Relaxed surfaces of NaSr15Ir8Ta8O48 (P1)

Miller indices refer to the conventional cell with roughly a = 11.3 Å, b = 11.2 Å, c = 11.2 Å, alpha = 60.1°, beta = 59.9°, gamma = 90.0°. A slab's termination, or an adsorbate's site, needn't be the most stable one. Unless it was free, the lattice is the bulk crystal's, which may come from another functional.

A (010) slab (16 Ir, 2 Na, 96 O, 30 Sr and 16 Ta atoms), relaxed in r2SCAN with the first 84 atoms held:
160
Lattice="11.2363 0 0 -5.5757 9.7626 0 0 0 33.7231" pbc="T T F"
Ir 4.223 0.818 12.283
Ir 9.837 0.811 12.285
Ir 1.434 5.698 12.279
Ir 7.059 5.694 12.288
O 5.481 4.816 13.232
O -2.94 9.706 13.22
O 8.255 0.21 13.422
Sr 1.462 2.437 13.389
O 8.347 4.618 13.446
O -0.161 5.075 13.373
Sr 4.265 7.269 13.388
O 1.688 7.369 13.399
O -1.122 2.45 13.468
Sr 7.001 2.452 13.502
O 2.721 4.662 13.459
Sr -1.381 7.321 13.518
O -0.075 9.519 13.463
O 5.525 9.503 13.479
O 4.241 2.334 13.637
O 7.092 7.203 13.654
Ta -1.338 4.086 14.586
Ta 4.209 4.087 14.587
Ta -4.163 8.948 14.573
Ta 1.453 8.906 14.585
O 1.391 0.934 15.492
O 4.281 5.803 15.518
Sr 9.875 0.812 15.632
O 6.793 0.777 15.706
O 8.637 3.052 15.735
O 0.153 3.522 15.706
O 5.779 3.477 15.66
O -1.651 5.687 15.686
Na 1.481 5.683 15.669
O 0.226 7.916 15.731
O -2.612 8.39 15.662
O 3.001 8.392 15.683
Sr 4.214 0.861 15.762
Sr 7.019 5.704 15.763
O 3.02 3.282 15.918
O 5.85 8.195 15.931
Ir 1.429 2.443 16.86
Ir 7.052 2.436 16.863
Ir -1.353 7.32 16.864
Ir 4.26 7.315 16.863
O -0.158 1.564 17.795
O 2.68 6.438 17.796
Sr -1.314 4.039 17.936
Sr 1.503 8.881 17.927
O 2.721 1.362 18.015
O 5.473 1.835 17.999
O 7.315 4.087 18.029
O 5.543 6.254 18.036
O -2.942 6.72 17.993
O -1.08 8.965 18.039
O 8.31 1.383 18.069
Sr 4.188 4.087 18.057
O -0.121 6.277 18.102
Sr -4.194 8.959 18.075
O 1.455 3.929 18.25
O 4.277 8.83 18.227
Ta 1.452 5.695 19.119
Ta 4.241 0.812 19.153
Ta 9.855 0.813 19.153
Ta 7.07 5.692 19.154
O -1.382 2.558 20.078
O 1.452 7.441 20.076
O 0.166 0.236 20.233
Sr 7.095 2.427 20.234
O 2.995 5.122 20.241
O 5.755 0.257 20.293
O 3.987 2.424 20.264
O 5.84 4.671 20.313
O -2.645 5.131 20.275
Sr -1.292 7.303 20.252
O 6.827 7.297 20.279
O -2.568 9.553 20.307
Sr 1.401 2.496 20.381
Sr 4.222 7.35 20.369
O 8.633 0.07 20.512
O 0.23 4.947 20.51
Ir -1.359 4.071 21.443
Ir 4.256 4.063 21.445
Ir 1.478 8.947 21.449
Ir -4.147 8.951 21.439
O 5.133 6.114 8.278
Ir 4.394 4.486 8.354
O 2.904 7.31 8.388
Ir 1.654 8.618 8.369
O 8.058 3.085 8.551
O -0.226 8.285 8.569
Sr 9.87 1.203 8.731
Sr 7.546 5.535 8.654
Sr 4.093 0.685 8.759
O 1.699 0.894 8.89
O 2.79 3.485 8.852
O -0.022 3.146 8.975
Sr 1.165 5.453 8.983
O -2.913 7.846 9.008
O 6.753 0.629 9.062
O 5.204 2.874 9.085
O -1.286 5.639 9.129
O 5.198 8.763 9.117
Ta 1.426 2.399 9.92
Ta 7.004 2.437 9.931
Ta -1.408 7.33 9.974
Ta 4.32 7.412 9.969
O 7.05 4.187 10.867
Sr -4.145 8.988 10.873
O 8.573 1.788 10.973
O 2.977 6.262 11.043
O 5.765 6.731 11.033
O -1.373 9.11 10.95
Sr -1.371 4.077 11.142
O 0.219 6.78 11.101
O 0.177 1.449 11.157
O 2.93 1.848 11.189
O 1.245 4.065 11.172
Sr 4.201 3.968 11.284
O 3.849 8.777 11.318
O -2.55 6.549 11.415
Sr 1.353 9.056 11.352
O 5.813 1.698 11.451
O 8.273 3.16 22.301
Sr 4.309 0.634 22.393
O 2.62 3.448 22.443
Sr 1.447 5.826 22.447
O -0.034 8.061 22.38
O 1.631 0.917 22.5
O 5.508 2.95 22.489
O 2.752 7.881 22.526
O 5.472 8.326 22.464
O 4.488 5.674 22.593
Sr 7.102 5.782 22.641
O -2.792 7.975 22.646
O -0.069 2.972 22.663
O 7.03 0.634 22.812
Sr 9.776 0.822 22.773
O -1.386 5.597 22.8
Ta 1.562 2.484 23.74
Ta 7.039 2.457 23.758
Ta 4.35 7.417 23.816
Ta -1.329 7.324 23.888
O 7.055 4.19 24.53
O 8.524 1.909 24.737
O 3.933 8.971 24.721
O -1.198 9.152 24.723
O 0.349 6.526 24.758
O 5.79 6.773 24.794
O 3.008 6.304 24.903
Sr 1.516 8.941 24.87
O 5.609 1.782 25.028
Sr -1.749 4.23 24.965
O 1.874 0.94 25.059
O 2.961 3.261 25.088
O -2.459 6.612 25.127
Ir 3.73 1.307 25.176
O 0.476 3.416 25.193
Ir 1.657 4.939 25.202
Na -3.96 8.427 25.171
Sr 4.92 4.596 25.373

A (011) slab (16 Ir, 2 Na, 96 O, 30 Sr and 16 Ta atoms), relaxed in r2SCAN with the first 84 atoms held:
160
Lattice="11.2379 0 0 5.5796 9.764 0 0 0 33.7169" pbc="T T F"
Ir 7.018 4.069 12.283
Ir 12.636 4.069 12.285
Ir 9.799 8.956 12.281
Ir 15.419 8.953 12.284
O 7.073 2.283 13.242
O 4.165 7.145 13.23
O 12.364 2.411 13.432
Na 4.246 2.45 13.375
O 2.964 4.638 13.448
O 8.607 4.674 13.403
O 9.565 7.296 13.44
Sr 12.691 7.35 13.376
O 5.775 9.55 13.409
O 11.384 9.527 13.421
O 2.951 0.25 13.468
Sr 9.797 2.388 13.514
O 11.364 5.132 13.476
Sr 6.962 7.298 13.504
O 5.764 4.89 13.655
O 14.143 9.733 13.671
Ta 1.441 0.829 14.561
Ta 6.997 0.838 14.557
Ta 4.202 5.657 14.554
Ta 9.822 5.698 14.574
O 5.488 1.666 15.474
O 13.904 6.531 15.479
Sr 12.683 4.091 15.636
Sr 9.838 9.011 15.625
O 11.111 1.377 15.67
O 8.266 1.847 15.715
O 10.078 4.103 15.71
O 8.283 6.257 15.675
O 5.439 6.741 15.688
O 11.035 6.727 15.74
O 7.252 8.982 15.707
O 2.607 1.835 15.777
Sr 6.947 4.037 15.76
Sr 15.376 8.932 15.78
O 4.233 4.255 15.935
O 12.609 9.124 15.897
Ir 4.219 2.441 16.859
Ir 9.842 2.439 16.863
Ir 7.005 7.319 16.858
Ir 12.627 7.326 16.858
O 4.214 0.635 17.807
O 12.633 5.526 17.815
Sr 1.447 0.816 17.937
Sr 9.874 5.714 17.949
O 9.617 0.782 18.018
O 5.817 3.027 17.987
O 11.408 3.032 18.021
O 6.767 5.652 18.002
O 8.568 7.904 18.036
O 14.209 7.94 17.984
O 5.726 8.37 18.045
Sr 7.031 0.773 18.057
O 8.571 3.497 18.058
Sr 4.179 5.694 18.06
O 2.95 3.227 18.249
O 11.353 8.103 18.242
Ta 7.028 4.07 19.15
Ta 9.819 8.952 19.15
Ta 12.646 4.071 19.15
Ta 15.438 8.952 19.191
O 2.706 0.035 20.058
O 11.109 4.914 20.059
Sr 9.877 2.441 20.25
O 5.484 4.638 20.246
Sr 7.02 7.373 20.248
O 13.885 9.546 20.227
O 5.484 0.241 20.266
O 11.109 0.201 20.298
O 7.292 2.488 20.302
O 8.241 5.116 20.307
O 13.882 5.111 20.285
O 4.435 7.33 20.257
Sr 4.18 2.426 20.355
Sr 12.608 7.324 20.373
O 12.659 2.614 20.483
O 9.846 7.503 20.491
Ir 1.433 0.816 21.441
Ir 7.051 0.816 21.443
Ir 4.214 5.703 21.438
Ir 9.833 5.7 21.442
O 4.376 0.691 8.058
Sr 7.59 4.34 8.265
Ir 2.492 0.998 8.38
O 3.122 2.985 8.424
Ir 6.235 1.053 8.453
O 9.906 3.457 8.472
Ir 4.344 4.737 8.501
O 5.643 3.058 8.676
O 7.408 8.826 8.658
O 12.453 8.848 8.74
O 5.721 6.222 8.842
Sr 9.909 8.195 8.825
O 11.975 1.461 8.912
Sr 12.295 4.029 8.893
O 14.24 6.397 8.891
Sr 15.271 8.907 8.913
O 8.135 1.421 9.028
O 11.362 6.241 8.974
O 8.473 6.303 9.2
Ta 12.71 7.182 9.864
Ta 7 7.29 9.909
Ta 9.623 2.476 10.016
Ta 4.231 2.513 10.097
O 8.276 3.472 10.808
O 5.45 8.249 10.827
O 4.378 0.825 11.066
O 2.662 3.049 11.07
O 11.03 3.426 11.063
O 11.164 7.934 11.094
O 13.944 8.315 11.052
O 9.828 0.924 11.215
Sr 4.28 5.727 11.234
Sr 9.801 5.74 11.238
O 12.903 5.762 11.211
O 8.231 8.259 11.185
Sr 6.95 0.606 11.287
Sr 1.397 0.738 11.287
O 5.384 3.37 11.343
O 6.885 5.918 11.392
O 9.727 3.883 22.306
O 6.901 8.808 22.331
Na 15.47 8.955 22.28
O 11.525 6.237 22.416
O 14.217 6.852 22.45
O 2.984 1.405 22.49
O 8.613 1.351 22.544
O 5.791 1.87 22.505
O 4.013 4.082 22.545
O 5.74 6.278 22.536
O 12.353 8.971 22.601
Sr 7.046 4.08 22.738
O 11.459 1.609 22.793
O 8.584 6.522 22.799
Sr 12.711 4.069 22.869
Sr 9.767 8.894 22.899
Ta 9.893 2.505 23.732
Ta 4.23 2.399 23.837
Ta 7.037 7.283 23.777
Ta 12.558 7.282 23.789
O 8.378 3.107 24.644
O 4.499 0.787 24.725
O 5.565 3.345 24.748
O 11.044 3.61 24.674
O 13.263 5.856 24.708
O 10.964 7.518 24.676
Sr 6.907 1.146 24.806
O 2.75 3.018 24.782
O 8.012 8.496 24.769
Sr 1.557 0.953 24.938
Sr 4.393 5.424 24.9
O 7.093 5.808 24.904
O 5.331 7.814 24.923
Sr 9.573 5.546 25.076
O 13.482 8.604 25.236
Ir 15.246 9.028 25.157
O 10.162 1.023 25.276
